Relaxed surfaces of NaHgF3 (Pnma)

Miller indices refer to the conventional cell with roughly a = 6.1 Å, b = 8.6 Å, c = 5.9 Å. A slab's termination, or an adsorbate's site, needn't be the most stable one. Unless it was free, the lattice is the bulk crystal's, which may come from another functional.

A (010) slab (24 F, 8 Hg and 8 Na atoms), relaxed in r2SCAN+rVV10 with the first 14 atoms held:
40
Lattice="5.7633 0 0 0 6.0468 0 0 0 29.9896" pbc="T T F"
F 1.016 1.074 12.99
F 1.866 4.097 12.99
Hg 2.882 0 13.635
Hg 0 3.023 13.635
F 3.897 1.95 14.28
F 4.747 4.973 14.28
Na 5.711 0.362 15.71
F 0.893 2.411 15.71
Na 2.934 3.386 15.71
F 1.989 5.435 15.71
F 3.897 1.95 17.14
F 4.747 4.973 17.14
Hg 2.882 0 17.785
Hg 0 3.023 17.785
F 1.024 2.237 7.559
F 1.858 5.26 7.559
Na 0.01 0.317 7.756
Na 2.871 3.341 7.756
F 4.079 1.67 8.592
F 4.566 4.693 8.592
Hg 0.08 2.996 9.406
Hg 2.801 6.019 9.406
F 0.785 0.818 10.06
F 2.097 3.842 10.06
F 3.669 0.534 11.515
F 4.976 3.557 11.515
Na 2.917 2.642 11.66
Na 5.728 5.666 11.66
F 1.135 1.216 18.597
F 1.746 4.239 18.597
F 3.925 0.619 19.764
Na 2.756 2.555 19.849
F 4.72 3.642 19.764
Na 0.126 5.578 19.849
F 1.303 0.735 21.364
F 1.579 3.758 21.364
Hg 5.612 2.788 21.851
Hg 3.033 5.812 21.851
F 3.837 2.023 22.413
F 4.808 5.047 22.413

A (121) slab (48 F, 16 Hg and 16 Na atoms), relaxed in r2SCAN+rVV10 with the first 30 atoms held:
80
Lattice="8.3534 0 0 -0.4009 11.7689 0 0 0 26.2727" pbc="T T F"
Na -0.026 1.636 11.462
Na 4.079 1.583 11.516
F -0.076 9.372 11.638
Hg 2.189 4.375 11.665
Hg 6.365 4.375 11.665
Hg 1.988 10.259 11.665
Hg 6.165 10.259 11.665
F 4.053 11.146 11.692
Na 0.298 7.166 11.815
Na 4.403 7.113 11.868
F 6.538 6.596 12.383
F 4.301 4.397 12.553
F 1.678 2.437 12.683
F 2.699 8.329 12.675
F 7.625 0.112 12.978
F 1.129 5.679 13.294
F 7.076 3.354 13.59
F 5.655 9.231 13.597
F 4.454 1.394 13.72
F 1.815 10.965 13.89
Na 3.95 10.447 14.405
Na -0.298 10.394 14.458
Hg 2.389 1.417 14.607
Hg 6.566 1.417 14.607
F 4.301 6.414 14.58
Hg 2.189 7.301 14.607
Hg 6.365 7.301 14.607
F 0.076 8.188 14.635
Na 0.427 4.155 14.81
Na 4.675 4.208 14.757
F 1.205 0.296 7.52
F 6.009 3.5 7.925
F 4.132 7.863 7.861
F 1.962 5.179 8.053
F 6.557 9.552 8.272
Na 4.136 4.659 8.636
Hg 2.267 1.592 8.678
Na 8.176 4.675 8.729
Hg 2.215 7.282 8.709
F 4.457 0.516 8.765
Hg 6.42 1.627 8.827
Na 4.226 10.07 8.764
Hg 6.251 7.615 8.943
Na 0.111 10.541 8.97
F 0.156 2.55 9.336
F 0.134 7.123 9.44
F 2.075 9.474 9.351
F 5.991 5.623 9.557
F 3.314 2.985 9.888
F 6.862 11.716 9.992
F 3.19 5.982 10.454
F 4.914 8.751 10.517
F 1.777 0.382 10.673
F 0.1 4.817 10.949
F 6.125 2.253 11.131
F 2.629 3.539 15.142
F 0.301 0.975 15.323
F 6.977 5.409 15.599
F 3.439 8.809 15.755
F 5.163 11.578 15.818
F 1.491 5.844 16.281
F 5.44 2.806 16.384
F 2.764 0.169 16.716
F -0.134 10.437 16.832
F 0.245 3.242 16.937
F 6.278 8.087 16.922
Na -0.111 7.019 17.303
Hg 2.103 9.945 17.33
Hg 2.334 4.165 17.446
Na 0.579 1.117 17.544
F 4.297 5.275 17.508
Na 4.127 7.49 17.509
Na 4.618 1.133 17.637
Hg 6.488 4.199 17.595
Hg 6.139 10.278 17.564
F 1.797 8.008 18.001
F 6.793 0.612 18.219
F 2.746 2.292 18.347
F 4.221 9.698 18.412
F 7.549 5.495 18.752

A (011) slab (36 F, 12 Hg and 12 Na atoms), relaxed in r2SCAN+rVV10 with the first 20 atoms held:
60
Lattice="6.0468 0 0 0 10.1046 0 0 0 28.2696" pbc="T T F"
F 0.612 2.96 12.144
F 2.411 8.013 12.144
Hg 3.023 0.122 12.594
Hg 0 5.174 12.594
F 3.636 2.335 13.044
F 5.435 7.388 13.044
F 1.074 0.072 13.796
Na 5.685 1.796 13.82
F 1.95 5.124 13.796
Na 3.386 6.849 13.82
F 4.973 4.639 14.494
F 4.097 9.692 14.494
Hg 3.023 3.53 14.961
Hg 0 8.583 14.961
F 1.074 2.421 15.427
F 1.95 7.474 15.427
Na 2.661 0.212 16.102
F 4.097 1.936 16.126
Na 0.362 5.264 16.102
F 4.973 6.989 16.126
F 2.44 1.529 7.45
F 0.584 6.581 7.45
Hg 2.909 3.409 7.914
Hg 0.114 8.461 7.914
F 5.427 0.187 8.312
F 3.643 5.239 8.312
F 0.697 3.389 8.955
F 2.326 8.441 8.955
Na 3.25 0.309 9.193
Na 5.82 5.361 9.193
F 3.77 2.393 9.932
F 5.3 7.445 9.932
Hg 5.943 1.809 10.216
Hg 3.127 6.861 10.216
F 1.6 0.411 10.795
F 1.423 5.463 10.795
F 4.785 0.069 11.179
F 4.286 5.121 11.179
Na 2.669 3.598 11.45
Na 0.355 8.65 11.45
F 2.344 4.78 17.03
F 0.679 9.833 17.03
Hg 5.984 1.874 17.381
Hg 3.086 6.927 17.381
F 5.363 4.104 17.651
F 3.707 9.156 17.651
Na 3.451 3.609 18.918
Na 5.619 8.661 18.918
F 4.379 1.486 19.042
F 1.511 2.256 18.984
F 4.691 6.538 19.042
F 1.513 7.308 18.984
Hg 2.618 0.085 19.386
Hg 0.406 5.137 19.386
F 2.303 4.938 20.303
F 0.72 9.99 20.303
Na 5.908 1.859 20.607
F 5.089 3.856 20.566
Na 3.162 6.912 20.607
F 3.982 8.908 20.566

A (100) slab (24 F, 8 Hg and 8 Na atoms), relaxed in r2SCAN+rVV10 with the first 16 atoms held:
40
Lattice="5.7633 0 0 0 8.2999 0 0 0 26.0376" pbc="T T F"
F 0.893 6.225 10.895
Na 2.83 2.075 11.145
Hg 0 0 11.507
Hg 0 4.15 11.507
Na 2.934 6.225 11.869
F 4.87 2.075 12.119
F 1.866 0.645 12.581
F 1.866 3.505 12.581
F 4.747 4.795 13.457
F 4.747 7.655 13.457
F 1.989 6.225 13.918
Na 0.052 2.075 14.168
Hg 2.882 0 14.53
Hg 2.882 4.15 14.53
Na 5.711 6.225 14.893
F 3.775 2.075 15.143
F 4.769 4.338 7.666
F 4.769 8.112 7.666
F 1.852 6.225 7.947
Na 5.53 2.075 8.282
Hg 2.825 4.252 8.487
Hg 2.825 8.197 8.487
Na 5.566 6.225 8.763
F 3.507 2.075 9.048
F 1.045 0.63 9.492
F 1.045 3.52 9.492
F 3.898 4.78 10.509
F 3.898 7.67 10.509
F 1.016 0.63 15.528
F 1.016 3.52 15.528
F 3.927 4.779 16.545
F 3.927 7.67 16.545
F 0.625 6.225 16.99
Na 2.685 2.075 17.275
Hg 5.707 0.103 17.551
Hg 5.707 4.047 17.551
Na 2.649 6.225 17.756
F 4.733 2.075 18.091
F 1.887 0.188 18.371
F 1.887 3.962 18.371

A (111) slab (36 F, 12 Hg and 12 Na atoms), relaxed in r2SCAN+rVV10 with the first 23 atoms held:
60
Lattice="8.3534 0 0 3.9763 9.2894 0 0 0 26.4495" pbc="T T F"
F 0.324 0.047 11.108
F 7.076 6.121 11.137
F 7.625 2.852 11.584
F 4.454 4.303 11.882
Na 4.675 7.301 11.974
Na 8.78 7.267 12.042
F 7.076 8.676 12.422
F 2.216 2.271 12.74
Hg 2.389 4.605 12.717
Hg 6.566 4.605 12.717
F 10.915 6.939 12.694
F 6.056 0.534 13.011
Na 4.351 1.944 13.392
Na 8.456 1.91 13.459
F 8.678 4.908 13.551
F 5.507 6.359 13.849
F 6.056 3.09 14.296
F 4.454 9.163 14.325
Hg 6.566 8.313 14.58
Hg 10.742 8.313 14.58
F 8.678 7.463 14.836
F 3.1 4.247 14.865
F 3.649 0.978 15.312
F 11.242 8.088 7.843
F 8.668 6.815 7.9
Na 9.167 9.067 8.135
Na 0.397 0.252 8.515
F 6.849 1.452 8.768
F 6.441 4.485 8.775
F 6.525 8.713 8.762
Hg 6.608 6.59 8.905
F 1.543 2.048 9.161
Hg 10.572 6.541 9.161
Na 8.276 3.47 9.54
Na 4.516 3.959 9.744
F 4.386 6.297 9.842
F 9.354 8.299 10.225
F 10.026 4.863 10.415
F 4.426 1.878 10.566
Hg 2.438 0.897 10.814
Hg 6.528 0.909 10.867
F 8.748 2.681 15.695
Na 9.13 5.405 15.659
Na 4.787 5.623 15.782
F 11.142 6.649 16.025
Hg 2.654 2.797 16.438
F 7.024 5.055 16.359
Hg 6.712 2.786 16.471
F 5.616 7.696 16.533
F 6.659 0.431 16.552
Na 0.404 0.07 17.248
Na 4.473 0.331 17.317
F 4.833 2.596 17.45
F 2.265 1.181 17.758
F 9.973 4.781 17.77
Hg 6.707 6.49 18.238
F 4.954 5.479 18.262
F 8.437 7.533 18.321
Hg 10.948 6.464 18.369
F 3.556 8.104 18.973
